Relaxed surfaces of GdCu5In (R-3m)

Miller indices refer to the conventional cell with roughly a = 5.0 Å, c = 30.4 Å. A slab's termination, or an adsorbate's site, needn't be the most stable one. Unless it was free, the lattice is the bulk crystal's, which may come from another functional.

A (0001) slab (10 Cu, 2 Gd and 2 In atoms, net moment 14.9 μB), relaxed in r2SCAN with the first 6 atoms held:
14
Lattice="4.9585 0 0 -2.4792 4.2942 0 0 0 24.5489" pbc="T T F"
Cu 0 1.428 10.683
Cu -1.242 3.58 10.683
Cu 1.242 3.58 10.683
Cu 0 0 12.724
Gd 2.479 1.431 12.743
Cu 0 2.863 12.763
Gd 0 0 8
Cu 0 2.863 8.639
In 2.479 1.431 9.254
Cu 0 1.442 14.784
Cu -1.231 3.573 14.784
Cu 1.231 3.573 14.784
In 2.479 1.431 16.165
Cu 0 0 16.712

A (0001) slab (10 Cu, 2 Gd and 2 In atoms, net moment 14.9 μB), relaxed in r2SCAN with the first 6 atoms held:
14
Lattice="4.9585 0 0 -2.4792 4.2942 0 0 0 24.5489" pbc="T T F"
Gd 0 0 6.75
Cu 0 2.863 7.389
In 2.479 1.431 8.004
Cu 0 1.428 9.433
Cu -1.242 3.58 9.433
Cu 1.242 3.58 9.433
Gd 2.479 1.431 11.371
Cu 0 0 11.482
Cu 0 2.863 11.515
Cu 0 1.443 13.519
Cu -1.23 3.573 13.519
Cu 1.23 3.573 13.519
In 2.479 1.431 14.873
Cu 0 0 15.443

A (0001) slab with H added as an adsorbate (30 Cu, 6 Gd, 1 H and 6 In atoms, net moment 43.9 μB), relaxed in r2SCAN with the first 24 atoms held:
43
Lattice="0 8.5883 0 -7.4377 4.2942 0 0 0 24.5489" pbc="T T F"
Cu 0 0 6.587
Cu -2.479 4.294 6.587
Cu -4.958 8.588 6.587
In -2.479 1.431 7.134
In -4.958 5.726 7.134
In 0 5.726 7.134
Cu 0 1.442 8.515
Cu -6.189 3.573 8.515
Cu -3.728 3.573 8.515
Cu -1.231 3.573 8.515
Cu -2.479 5.736 8.515
Cu -6.207 7.867 8.515
Cu -3.71 7.867 8.515
Cu -1.249 7.867 8.515
Cu -4.958 10.03 8.515
Cu -4.958 2.863 10.536
Cu 0 2.863 10.536
Cu -2.479 7.157 10.536
Cu 0 0 10.575
Gd -2.479 1.431 10.556
Cu -2.479 4.294 10.575
Gd -4.958 5.726 10.556
Gd 0 5.726 10.556
Cu -4.958 8.588 10.575
Cu -6.191 3.575 12.624
Cu -3.728 3.574 12.619
Cu -1.247 3.583 12.588
Cu -7.425 5.719 12.587
Cu -2.489 5.714 12.591
Cu -6.193 7.887 12.591
Cu -3.726 7.877 12.588
Cu -1.228 7.865 12.587
Cu -4.959 10.03 12.619
In -2.426 1.401 13.968
In -0.055 5.699 14.037
In -4.963 5.787 14.037
Cu -2.489 7.144 14.637
Cu -7.431 7.172 14.637
Cu -4.985 2.878 14.678
Gd -2.553 4.23 15.293
Gd -7.422 4.285 15.272
Gd -4.94 8.685 15.293
H -4.696 2.711 16.21

A (0001) slab with CO added as an adsorbate (1 C, 30 Cu, 6 Gd, 6 In and 1 O atoms, net moment 43.7 μB), relaxed in r2SCAN with the first 24 atoms held:
44
Lattice="0 8.5883 0 -7.4377 4.2942 0 0 0 24.5489" pbc="T T F"
Cu 0 0 6.587
Cu -2.479 4.294 6.587
Cu -4.958 8.588 6.587
In -2.479 1.431 7.134
In -4.958 5.726 7.134
In 0 5.726 7.134
Cu 0 1.442 8.515
Cu -6.189 3.573 8.515
Cu -3.728 3.573 8.515
Cu -1.231 3.573 8.515
Cu -2.479 5.736 8.515
Cu -6.207 7.867 8.515
Cu -3.71 7.867 8.515
Cu -1.249 7.867 8.515
Cu -4.958 10.03 8.515
Cu -4.958 2.863 10.536
Cu 0 2.863 10.536
Cu -2.479 7.157 10.536
Cu 0 0 10.575
Gd -2.479 1.431 10.556
Cu -2.479 4.294 10.575
Gd -4.958 5.726 10.556
Gd 0 5.726 10.556
Cu -4.958 8.588 10.575
Cu -0.002 1.433 12.595
Cu -6.201 3.587 12.595
Cu -3.699 3.555 12.579
Cu -1.238 3.573 12.597
Cu -2.446 5.719 12.58
Cu -6.201 7.867 12.599
Cu -3.731 7.869 12.591
Cu -1.228 7.888 12.586
Cu -4.974 9.999 12.585
In -4.921 5.704 13.946
In -2.515 9.978 14.055
In -7.414 10.06 14.065
Cu -2.457 7.171 14.609
Cu -4.953 11.416 14.611
Cu -0.036 2.889 14.655
Gd -2.478 4.292 15.255
Gd -7.379 4.418 15.412
Gd -5.01 8.487 15.459
C -6.594 6.491 16.343
O -5.969 7.251 17.123

A (0001) slab with CO added as an adsorbate (1 C, 30 Cu, 6 Gd, 6 In and 1 O atoms, net moment 43.7 μB), relaxed in r2SCAN with the first 24 atoms held:
44
Lattice="0 8.5883 0 -7.4377 4.2942 0 0 0 24.5489" pbc="T T F"
Cu 0 0 6.587
Cu -2.479 4.294 6.587
Cu -4.958 8.588 6.587
In -2.479 1.431 7.134
In -4.958 5.726 7.134
In 0 5.726 7.134
Cu 0 1.442 8.515
Cu -6.189 3.573 8.515
Cu -3.728 3.573 8.515
Cu -1.231 3.573 8.515
Cu -2.479 5.736 8.515
Cu -6.207 7.867 8.515
Cu -3.71 7.867 8.515
Cu -1.249 7.867 8.515
Cu -4.958 10.03 8.515
Cu -4.958 2.863 10.536
Cu 0 2.863 10.536
Cu -2.479 7.157 10.536
Cu 0 0 10.575
Gd -2.479 1.431 10.556
Cu -2.479 4.294 10.575
Gd -4.958 5.726 10.556
Gd 0 5.726 10.556
Cu -4.958 8.588 10.575
Cu -1.269 3.597 12.544
Cu -1.2 7.896 12.516
Cu -4.957 9.985 12.544
Cu -0.04 1.45 12.627
Cu -3.7 3.533 12.639
Cu -2.436 5.733 12.646
Cu -6.228 7.911 12.639
Cu -3.691 7.907 12.646
Cu -6.202 12.123 12.627
In -4.967 5.721 13.61
In -2.482 1.452 14.266
In -7.422 10.007 14.266
Cu -0.264 3.026 14.628
Cu -2.209 7.313 14.565
Cu -4.95 11.141 14.628
Gd -7.036 4.526 15.439
Gd -2.909 4.59 15.528
Gd -4.917 8.068 15.528
C -5.15 5.615 16.125
O -4.085 6.23 16.7

A (0001) slab (20 Cu, 4 Gd and 4 In atoms, net moment 29.2 μB), relaxed in r2SCAN with the first 14 atoms held:
28
Lattice="4.9585 0 0 -2.4792 4.2942 0 0 0 34.6554" pbc="T T F"
Cu 0 0 12.724
Gd 2.479 1.431 12.743
Cu 0 2.863 12.763
Cu 0 1.435 14.803
Cu -1.237 3.577 14.803
Cu 1.237 3.577 14.803
In 2.479 1.431 16.095
Cu 0 0 16.859
Gd 0 2.863 17.796
Cu 2.479 1.431 18.734
In 0 0 19.498
Cu -1.237 2.149 20.79
Cu 1.237 2.149 20.79
Cu 0 4.291 20.79
Gd 0 0 8.017
Cu 0 2.863 8.646
In 2.479 1.431 9.245
Cu 0 1.429 10.7
Cu -1.242 3.58 10.7
Cu 1.242 3.58 10.7
Gd 0 0 22.753
Cu 0 2.863 22.842
Cu 2.479 1.431 22.877
Cu 2.479 0.011 24.888
Cu 1.249 2.142 24.888
Cu 3.71 2.142 24.888
In 0 0 26.259
Cu 0 2.863 26.813

A (0001) slab (40 Cu, 8 Gd and 8 In atoms, net moment 58.7 μB), relaxed in r2SCAN:
56
Lattice="4.9585 0 0 0 8.5883 0 0 0 35.5928" pbc="T T F"
Gd 0 8.555 8.128
Cu 2.479 7.134 8.74
Cu 0 2.844 8.77
In 2.479 1.663 9.145
In 0 5.594 9.218
Cu 0 1.42 10.733
Cu 1.241 3.602 10.738
Cu 3.718 3.602 10.738
Cu 2.479 5.724 10.735
Cu 1.24 7.866 10.722
Cu 3.719 7.866 10.722
Cu 0 0.003 12.744
Gd 2.479 1.43 12.707
Gd 0 5.732 12.748
Cu 0 2.861 12.79
Cu 2.479 4.293 12.75
Cu 2.479 7.162 12.787
Cu 0 1.437 14.82
Cu 1.237 3.577 14.821
Cu 3.722 3.577 14.821
Cu 2.479 5.727 14.816
Cu 1.241 7.872 14.814
Cu 3.717 7.872 14.814
In 2.479 1.431 16.081
In 0 5.727 16.089
Cu 2.479 4.299 16.874
Cu 0 8.586 16.873
Gd 0 2.862 17.797
Gd 2.479 7.158 17.796
Cu 2.479 1.434 18.72
Cu 0 5.721 18.719
In 0 0.001 19.512
In 2.479 4.293 19.504
Cu 1.238 2.148 20.779
Cu 3.72 2.148 20.779
Cu 0 4.292 20.777
Cu 1.243 6.442 20.771
Cu 3.716 6.442 20.771
Cu 2.479 8.583 20.773
Cu 2.479 1.428 22.849
Cu 0 2.857 22.806
Gd 2.479 4.287 22.845
Cu 0 5.727 22.843
Cu 2.479 7.159 22.803
Gd 0 0.001 22.886
Cu 2.479 0.012 24.86
Cu 1.24 2.153 24.871
Cu 3.719 2.153 24.871
Cu 0 4.296 24.858
Cu 1.239 6.418 24.855
Cu 3.72 6.418 24.855
In 2.479 4.426 26.375
In 0 8.357 26.448
Cu 2.479 7.176 26.823
Cu 0 2.885 26.853
Gd 2.479 1.465 27.465

A (10-11) slab (30 Cu, 6 Gd and 6 In atoms, net moment 44.3 μB), relaxed in r2SCAN with the first 14 atoms held:
42
Lattice="4.9585 0 0 -2.4792 10.2073 0 0 0 27.5553" pbc="T T F"
Cu 2.479 5.586 11.942
Cu -1.237 7.746 12.36
Cu 1.237 7.746 12.36
Gd 2.479 0.602 12.648
Cu 1.242 3.666 12.935
Cu 3.716 3.666 12.935
Cu 0 5.825 13.354
Cu 0 1.731 13.933
In 2.479 9.325 14.304
Cu 0 8.046 14.482
Gd 2.479 6.007 14.774
Cu 0 3.968 15.065
In 2.479 2.689 15.243
Cu 2.479 0.075 15.614
Cu 0 4.973 7.802
Cu -1.211 7.125 8.212
Cu 1.211 7.125 8.212
Gd 2.479 10.202 8.587
Cu 1.214 2.997 8.703
Cu 3.744 2.997 8.703
Cu 2.479 5.122 8.765
Cu 2.479 1.135 9.673
In 0 8.743 10.055
Cu 2.479 7.426 10.238
Gd 0 5.386 10.493
Cu 2.479 3.407 10.781
In 0 2.082 11.033
Cu 2.479 9.681 11.4
Cu 0 6.181 16.229
Cu -1.235 8.341 16.621
Cu 1.235 8.341 16.621
Gd 0 1.24 16.85
Cu 1.248 4.249 17.197
Cu 3.71 4.249 17.197
Cu 2.479 6.44 17.624
Cu 2.479 2.326 18.409
Cu 2.479 8.684 18.72
In 0 9.916 18.7
Gd 0 6.615 19.001
Cu 2.479 4.658 19.31
Cu 0 0.769 19.506
In 0 3.391 19.528

A (01-12) slab (30 Cu, 6 Gd and 6 In atoms, net moment 44.4 μB), relaxed in r2SCAN with the first 14 atoms held:
42
Lattice="4.9585 0 0 0 10.5041 0 0 0 27.4198" pbc="T T F"
Cu 2.479 2.099 11.822
Gd 0 4.082 12.38
Gd 2.479 9.334 12.38
Cu 2.479 6.064 12.938
In 0 7.306 13.293
Cu 2.479 3.673 13.752
Cu 1.242 1.515 13.883
Cu 3.716 1.515 13.883
Cu 0 9.846 14.013
Cu 2.479 7.652 14.879
Cu 1.237 5.478 15.009
Cu 3.722 5.478 15.009
Cu 0 3.32 15.14
In 2.479 10.191 15.598
Cu 0 3.376 7.786
Gd 2.479 5.301 8.332
Gd 0 0.155 8.479
Cu 0 7.296 8.797
In 2.479 8.498 8.975
Cu 0 4.867 9.639
Cu 1.257 2.678 9.721
Cu 3.701 2.678 9.721
Cu 2.479 0.502 9.902
Cu 0 8.847 10.744
Cu 1.252 6.679 10.849
Cu 3.707 6.679 10.849
Cu 2.479 4.499 10.988
In 0 0.863 11.523
Cu 0 0.959 16.004
Gd 0 8.146 16.423
Gd 2.479 2.888 16.54
Cu 0 4.818 17.043
In 2.479 6.178 17.513
Cu 1.263 0.254 18.019
Cu 3.695 0.254 18.019
Cu 0 2.344 18.184
Cu 2.479 8.642 18.34
Cu 0 6.443 18.821
Cu 1.265 4.237 19.025
Cu 3.693 4.237 19.025
Cu 2.479 2.092 19.168
In 0 8.964 19.552

A (10-17) slab (40 Cu, 8 Gd and 8 In atoms, net moment 59.2 μB), relaxed in r2SCAN with the first 21 atoms held:
56
Lattice="4.9585 0 0 -2.4792 14.2315 0 0 0 27.5023" pbc="T T F"
Cu 2.479 5.713 11.694
Cu 0 11.673 11.832
Cu 2.479 3.258 12.116
Gd 2.479 13.346 12.189
Cu 0 9.203 12.261
Cu 2.479 0.788 12.545
Cu 0 6.748 12.683
In 0 2.339 13.023
Cu 1.242 4.767 13.638
Cu 3.716 4.767 13.638
Gd 2.479 7.742 13.713
Cu -1.242 10.718 13.789
Cu 1.242 10.718 13.789
In 0 13.145 14.403
Cu 0 8.736 14.744
Cu 0 0.465 14.882
Gd 2.479 2.138 15.238
Cu 0 6.282 15.166
Cu 2.479 12.226 15.31
Cu 0 3.812 15.595
Cu 2.479 9.772 15.733
Cu 1.187 4.683 7.889
Cu 3.772 4.683 7.889
In 0 7.165 8.262
Cu 0 2.641 8.693
Cu 2.479 8.614 8.847
Cu 2.479 6.159 9.243
Cu 0 0.111 9.269
Gd 0 10.222 9.308
Cu 2.479 3.489 9.51
Cu 2.479 11.971 9.552
In 0 13.502 9.816
Cu 1.239 1.685 10.612
Cu 3.719 1.685 10.612
Gd 0 4.667 10.638
Cu -1.239 7.669 10.768
Cu 1.239 7.669 10.768
In 2.479 10.111 11.376
In 2.479 5.366 16.062
Cu -1.24 7.812 16.667
Cu 1.24 7.812 16.667
Gd 0 10.799 16.752
Cu -1.241 13.796 16.839
Cu 1.241 13.796 16.839
In 0 2.055 17.567
Cu 2.479 11.806 17.764
Cu 2.479 3.47 17.892
Gd 0 5.292 18.111
Cu 2.479 9.313 18.224
Cu 2.479 1.086 18.361
Cu 2.479 6.873 18.595
Cu 0 12.853 18.799
In 0 8.357 19.176
Cu -1.202 10.87 19.58
Cu 1.202 10.87 19.58
Gd 2.479 13.892 19.586

A (10-14) slab (60 Cu, 12 Gd and 12 In atoms, net moment 88.7 μB), relaxed in r2SCAN:
84
Lattice="9.917 0 0 0 11.6156 0 0 0 26.5887" pbc="T T F"
Gd 0.009 1.564 7.954
Gd 0.002 7.091 8.073
Cu 1.25 4.327 8.642
Cu 8.665 4.313 8.636
Cu 3.662 4.344 8.675
Cu 6.242 4.335 8.662
Cu 2.502 8.933 8.716
Cu 7.44 8.923 8.662
Cu 2.446 11.315 8.819
Cu 7.486 11.301 8.799
Cu 7.317 2.181 8.91
Cu 2.584 2.196 8.971
In 0.016 10.188 9.122
In 4.959 10.256 9.216
In 2.601 6.571 9.728
In 7.302 6.566 9.709
Cu 4.948 2.744 9.912
Cu 0.018 3.024 10.301
Cu 9.908 5.504 10.444
Cu 8.687 0.852 10.546
Cu 4.958 5.334 10.464
Cu 4.945 7.887 10.482
Cu 3.719 0.734 10.62
Cu 6.2 0.741 10.572
Cu 1.235 0.839 10.579
Cu 0.023 8.052 10.726
Gd 7.374 3.645 11.383
Gd 2.541 3.684 11.448
Gd 7.41 9.464 11.419
Gd 2.523 9.494 11.489
Cu 9.894 10.979 12.14
Cu 1.246 6.537 12.281
Cu 3.728 6.546 12.26
Cu 6.191 6.565 12.254
Cu 8.668 6.565 12.274
Cu 5.007 11.013 12.27
Cu 4.971 1.927 12.394
Cu 9.904 1.858 12.48
Cu 9.901 4.355 12.674
Cu 4.971 4.409 12.786
In 2.479 0.765 13.082
In 7.432 0.781 13.067
In 0.001 8.734 13.506
In 4.964 8.717 13.522
Cu 7.425 5.09 13.803
Cu 2.495 5.144 13.915
Cu 2.492 7.641 14.109
Cu 7.425 7.572 14.194
Cu 3.728 2.934 14.314
Cu 6.205 2.934 14.334
Cu 1.233 2.961 14.307
Cu 8.668 2.953 14.329
Cu 7.389 10.102 14.319
Cu 2.502 10.136 14.448
Gd 9.873 0.005 15.099
Gd 9.856 5.815 15.141
Gd 4.986 0.035 15.17
Gd 5.022 5.854 15.206
Cu 2.456 1.447 15.863
Cu 3.709 8.647 16.043
Cu 1.245 8.66 16.01
Cu 6.196 8.758 16.017
Cu 8.677 8.764 15.969
Cu 7.451 1.612 16.107
Cu 2.488 3.995 16.145
Cu 7.438 4.165 16.125
Cu 2.461 6.475 16.288
Cu 7.448 6.755 16.677
In 5.094 2.933 16.88
In 9.795 2.928 16.861
In 7.438 10.858 17.373
In 2.463 10.927 17.467
Cu 9.812 7.303 17.618
Cu 5.08 7.318 17.678
Cu 0.033 9.799 17.77
Cu 4.911 9.814 17.789
Cu 4.956 0.576 17.927
Cu 9.894 0.566 17.873
Cu 1.229 5.172 17.947
Cu 6.154 5.164 17.927
Cu 8.734 5.155 17.913
Cu 3.731 5.186 17.953
Gd 2.477 2.408 18.516
Gd 2.47 7.935 18.635

A (01-15) slab (60 Cu, 12 Gd and 12 In atoms, net moment 88.4 μB), relaxed in r2SCAN:
84
Lattice="4.9585 0 0 0 24.7678 0 0 0 25.9779" pbc="T T F"
Cu 2.479 4.899 7.981
Cu 0 17.299 7.986
Gd 0 22.366 7.978
Cu 1.198 7.018 8.395
Cu 3.761 7.018 8.395
Cu 1.257 19.42 8.445
Cu 3.702 19.42 8.445
Cu 0 9.149 8.903
Cu 2.479 21.454 8.938
Cu 2.479 23.967 8.95
In 0 4.566 9.002
Cu 0 11.761 9.054
In 2.479 16.958 9.07
Gd 2.479 2.445 9.543
In 2.479 12.621 9.521
In 0 0.273 9.565
Gd 0 14.847 9.601
Cu 2.479 8.511 9.8
Cu 2.479 5.888 10.11
Cu 0 18.148 10.162
Cu 0 20.652 10.159
Cu 1.245 10.412 10.676
Cu 3.714 10.412 10.676
Cu 1.228 22.734 10.732
Cu 3.73 22.734 10.732
Cu 0 2.407 11.121
Gd 0 7.466 11.158
Cu 2.479 14.757 11.2
Cu 2.479 0.044 11.298
Gd 2.479 19.789 11.314
Cu 0 12.448 11.401
Cu 1.233 4.514 11.705
Cu 3.725 4.514 11.705
Cu 1.245 16.844 11.812
Cu 3.713 16.844 11.812
Cu 2.479 6.57 12.419
Cu 2.479 9.079 12.352
Cu 0 18.915 12.486
Cu 0 21.468 12.503
In 2.479 2.211 12.774
In 0 14.598 12.849
Gd 2.479 12.359 12.989
Gd 0 24.743 12.989
In 0 10.121 13.129
In 2.479 22.508 13.204
Cu 0 3.251 13.474
Cu 0 5.804 13.492
Cu 2.479 15.64 13.626
Cu 2.479 18.149 13.559
Cu 1.245 7.875 14.166
Cu 3.713 7.875 14.166
Cu 1.233 20.205 14.273
Cu 3.725 20.205 14.273
Cu 0 12.271 14.577
Gd 2.479 4.93 14.664
Cu 2.479 24.674 14.68
Cu 2.479 9.962 14.778
Gd 0 17.252 14.82
Cu 0 22.312 14.856
Cu 1.228 1.984 15.246
Cu 3.73 1.984 15.246
Cu 1.245 14.307 15.302
Cu 3.714 14.307 15.302
Cu 0 4.067 15.819
Cu 0 6.571 15.816
Cu 2.479 18.83 15.868
Cu 2.479 16.208 16.178
Gd 0 9.871 16.377
Gd 2.479 22.273 16.435
In 0 24.445 16.413
In 2.479 12.098 16.457
In 2.479 7.761 16.908
Cu 0 12.958 16.924
Cu 2.479 0.752 17.028
Cu 2.479 3.265 17.04
In 0 20.153 16.976
Cu 0 15.57 17.075
Cu 1.257 5.298 17.533
Cu 3.702 5.298 17.533
Cu 1.198 17.7 17.583
Cu 3.761 17.7 17.583
Gd 0 2.353 17.999
Cu 0 7.42 17.992
Cu 2.479 19.82 17.997

A (1 0 -1 10) slab (50 Cu, 10 Gd and 10 In atoms, net moment 73.7 μB), relaxed in r2SCAN with the first 25 atoms held:
70
Lattice="4.9585 0 0 0 17.5222 0 0 0 27.7147" pbc="T T F"
Cu 0 9.919 11.8
Cu 2.479 13.455 11.751
Cu 0 7.576 12.644
Cu 2.479 11.111 12.594
Cu 1.237 15.212 12.992
Cu 3.722 15.212 12.992
In 2.479 0.188 13.175
Cu 0 1.798 13.376
Gd 2.479 3.508 13.436
Gd 0 12.269 13.436
Cu 0 5.218 13.496
In 2.479 6.828 13.697
Cu 1.237 9.326 13.879
Cu 3.722 9.326 13.879
Cu 0 16.962 14.228
Cu 2.479 13.427 14.277
Cu 2.479 11.083 15.12
Cu 0 14.619 15.071
Cu 1.242 1.198 15.469
Cu 3.716 1.198 15.469
In 0 3.696 15.652
Cu 2.479 5.306 15.853
Gd 0 7.016 15.913
Gd 2.479 15.777 15.913
Cu 2.479 8.726 15.972
Cu 0 0.424 8.009
Cu 1.277 8.214 8.179
Cu 3.682 8.214 8.179
In 2.479 10.749 8.163
Cu 0 12.337 8.499
Cu 0 15.636 8.567
In 2.479 17.26 8.565
Gd 0 5.061 8.652
Gd 2.479 13.957 8.682
Cu 1.24 2.251 8.992
Cu 3.718 2.251 8.992
Cu 2.479 6.4 9.289
Cu 0 9.966 9.262
Cu 2.479 4.071 10.054
Cu 0 7.535 10.099
Cu 1.24 11.691 10.546
Cu 3.719 11.691 10.546
In 0 14.201 10.739
Gd 0 0.024 10.91
Cu 2.479 15.855 10.923
Gd 2.479 8.729 10.959
Cu 2.479 1.738 11.069
In 0 3.318 11.263
Cu 1.246 5.79 11.395
Cu 3.712 5.79 11.395
In 0 10.337 16.142
Cu 1.239 12.841 16.326
Cu 3.72 12.841 16.326
Cu 2.479 2.943 16.744
Cu 0 16.946 16.744
Cu 2.479 0.623 17.606
Cu 0 14.556 17.617
Cu 1.241 4.798 17.902
Cu 3.718 4.798 17.902
Gd 2.479 10.578 18.214
Gd 0 1.837 18.269
In 2.479 7.292 18.283
Cu 0 8.861 18.285
Cu 0 12.199 18.377
In 2.479 13.772 18.715
Cu 1.279 16.308 18.685
Cu 3.679 16.308 18.685
Cu 0 6.586 18.969
Cu 2.479 3.221 19.291
Cu 0 4.169 19.862

A (11-26) slab (50 Cu, 10 Gd and 10 In atoms, net moment 74 μB), relaxed in r2SCAN:
70
Lattice="8.5883 0 0 2.8628 11.2573 0 0 0 26.0977" pbc="T T F"
Cu 5.73 3.86 7.902
In 5.694 9.781 7.961
Cu 8.415 10.404 8.402
Cu 4.373 5.748 8.508
Cu 7.812 8.112 8.517
Cu 3.573 8.155 8.467
Cu 7.067 5.733 8.555
Gd 10.01 5.69 8.663
Gd 0.059 0.142 8.763
Cu 7.854 3.326 8.844
Cu 3.573 3.397 8.841
Cu 2.987 0.944 8.966
In 5.726 1.555 9.223
Cu 5.708 7.544 9.532
Cu 1.435 2.695 9.809
In 10.007 8.679 9.967
Cu 4.267 9.375 10.499
Cu 3.551 6.937 10.585
Cu 7.872 6.903 10.6
Gd 5.707 4.518 10.784
Cu 8.625 4.508 10.828
Cu 2.807 4.563 10.849
Gd 7.166 10.254 10.938
Cu 7.896 2.132 11.021
Cu 3.58 2.17 11.018
Cu 10.056 10.987 11.264
In 1.446 0.473 11.625
Cu 10.018 6.412 11.698
Cu 5.73 1.599 12.113
In 5.715 7.545 12.271
Cu 8.606 8.241 12.607
Cu 3.595 5.84 12.819
Cu 7.858 5.839 12.835
Gd 1.431 3.445 13.049
Cu 7.145 3.466 13.047
Gd 2.863 9.073 13.049
Cu 4.307 3.423 13.051
Cu 7.856 1.049 13.279
Cu 3.593 1.051 13.263
Cu 5.708 9.905 13.491
In 8.599 10.601 13.827
Cu 5.721 5.291 13.985
Cu 1.433 0.477 14.4
In 10.006 6.416 14.473
Cu 4.258 7.16 14.834
Cu 7.871 4.719 15.08
Cu 3.555 4.757 15.077
Cu 8.645 2.326 15.248
Gd 7.148 7.892 15.16
Cu 2.826 2.381 15.27
Gd 5.744 2.371 15.314
Cu 6.442 11.243 15.497
Cu 10.763 11.209 15.513
Cu 10.047 8.771 15.598
In 4.307 9.467 16.131
Cu 1.428 4.194 16.289
Cu 8.606 10.602 16.566
In 5.725 5.334 16.875
Cu 8.464 5.945 17.131
Cu 7.879 3.493 17.257
Cu 3.597 3.563 17.254
Gd 2.804 6.747 17.334
Gd 1.441 1.199 17.435
Cu 4.384 1.156 17.543
Cu 7.078 1.141 17.59
Cu 6.501 10.035 17.58
Cu 10.741 9.992 17.631
Cu 5.899 7.742 17.696
In 8.62 8.365 18.137
Cu 5.721 3.029 18.196

A (11-20) slab (50 Cu, 10 Gd and 10 In atoms, net moment 74.1 μB), relaxed in r2SCAN:
70
Lattice="8.5883 0 0 2.8628 10.1064 0 0 0 27.7816" pbc="T T F"
Cu 7.964 3.037 7.85
Cu 7.958 7.218 7.89
In 1.471 1.69 8.812
Cu 6.984 5.1 8.758
In 10.105 8.446 8.834
Cu 7.223 0.945 9.004
Cu 5.736 2.956 8.975
Cu 4.414 5.034 8.996
Gd 9.957 5.06 8.959
Cu 5.705 7.188 8.952
Cu 4.235 9.195 9.046
Gd 7.165 10.07 9.039
Cu 3.543 2.971 10.036
Cu 3.529 7.09 10.063
Cu 7.866 3.037 10.197
Cu 7.819 7.048 10.216
Cu 2.858 5.055 11.341
Cu 2.86 0.946 11.407
In 5.703 1.686 11.422
Cu 1.428 2.987 11.379
Gd 5.729 5.04 11.439
Cu 8.61 5.032 11.449
Cu 10.014 7.106 11.376
In 5.691 8.407 11.444
Cu 8.581 9.148 11.406
Gd 11.435 10.097 11.463
Cu 3.573 2.999 12.622
Cu 7.876 2.979 12.649
Cu 3.566 7.086 12.621
Cu 7.873 7.116 12.66
Cu 7.158 0.933 13.891
In 1.45 1.687 13.891
Cu 5.713 2.987 13.891
Gd 1.481 5.049 13.891
Cu 4.3 5.019 13.891
Cu 7.188 5.062 13.891
Cu 5.719 7.083 13.891
In 10.015 8.396 13.891
Cu 4.286 9.137 13.891
Gd 7.16 10.099 13.891
Cu 7.876 2.979 15.133
Cu 7.873 7.116 15.122
Cu 3.573 2.999 15.16
Cu 3.566 7.086 15.161
Gd 5.729 5.04 16.343
Cu 8.61 5.032 16.332
In 5.691 8.407 16.337
Gd 11.435 10.097 16.319
Cu 2.86 0.946 16.375
In 5.703 1.686 16.359
Cu 1.428 2.987 16.402
Cu 2.858 5.055 16.441
Cu 10.014 7.106 16.406
Cu 8.581 9.148 16.376
Cu 7.866 3.037 17.585
Cu 7.819 7.048 17.566
Cu 3.543 2.971 17.746
Cu 3.529 7.09 17.719
Cu 4.235 9.195 18.736
Gd 7.165 10.07 18.743
Cu 7.223 0.945 18.778
Cu 5.736 2.956 18.806
Cu 4.414 5.034 18.786
Gd 9.957 5.06 18.823
Cu 5.705 7.188 18.829
In 10.105 8.446 18.948
In 1.471 1.69 18.969
Cu 6.984 5.1 19.024
Cu 7.964 3.037 19.932
Cu 7.958 7.218 19.891

A (11-23) slab (50 Cu, 10 Gd and 10 In atoms, net moment 74 μB), relaxed in r2SCAN with the first 27 atoms held:
70
Lattice="8.5883 0 0 -1.4314 10.4061 0 0 0 27.4139" pbc="T T F"
Gd 1.431 4.317 11.79
Cu 4.294 4.298 11.785
Cu 7.157 4.336 11.795
Cu 5.729 6.318 12.281
Cu 3.58 2.022 12.5
Cu 7.874 2.02 12.506
In 1.431 7.572 12.588
Cu 4.294 8.314 12.77
Gd 7.157 9.225 12.994
Cu 1.431 10.135 13.217
In 5.726 0.472 13.399
Cu -0.717 6.023 13.482
Cu 3.577 6.022 13.487
Cu 1.428 1.726 13.707
Cu 0 3.708 14.193
Cu 2.863 3.745 14.202
Gd 5.726 3.726 14.198
Cu 1.435 5.727 14.688
Cu 3.58 1.43 14.914
Cu 7.874 1.431 14.908
In 5.726 6.981 14.996
Cu 0 7.724 15.178
Gd 2.863 8.634 15.402
Cu 5.726 9.545 15.625
In 0 10.287 15.807
Cu -0.717 5.431 15.895
Cu 3.577 5.432 15.89
Cu 7.803 3.103 7.842
In 1.363 8.801 7.869
Cu 4.071 9.582 8.159
Gd 0.005 0.114 8.333
Cu 2.982 0.946 8.457
In 5.655 1.729 8.468
Cu -0.723 7.297 8.717
Cu 3.505 7.341 8.788
Cu 1.455 2.868 8.896
Cu 0.121 4.932 9.216
Cu 2.751 4.959 9.335
Gd 5.742 4.94 9.395
Cu 1.411 6.934 9.895
Cu 3.626 2.713 10.003
Cu 7.916 2.643 10.14
In 5.72 8.159 10.08
Cu -0.013 8.938 10.445
Gd 2.891 9.87 10.671
Cu 7.18 0.312 10.835
In 1.476 1.08 11.024
Cu -0.731 6.572 11.045
Cu 3.587 6.578 11.07
Cu 5.729 2.319 11.269
Cu 5.721 1.106 16.127
Cu 4.326 3.098 16.591
Cu 7.126 3.148 16.575
Gd 1.441 3.192 16.615
Cu 5.735 5.144 17.181
Cu 7.894 0.864 17.282
Cu 3.623 0.819 17.407
In 1.441 6.436 17.528
Cu 4.22 7.075 17.59
Gd 7.109 7.977 17.741
Cu 1.469 8.974 17.938
Cu 3.584 4.724 18.273
Cu 7.889 4.719 18.265
In 4.196 9.591 18.304
Cu 1.426 0.442 18.486
Gd 5.751 2.462 18.896
Cu 2.755 2.478 18.976
Cu 0.118 2.425 19.068
Cu 1.421 4.441 19.291
Cu 7.768 0.156 19.497
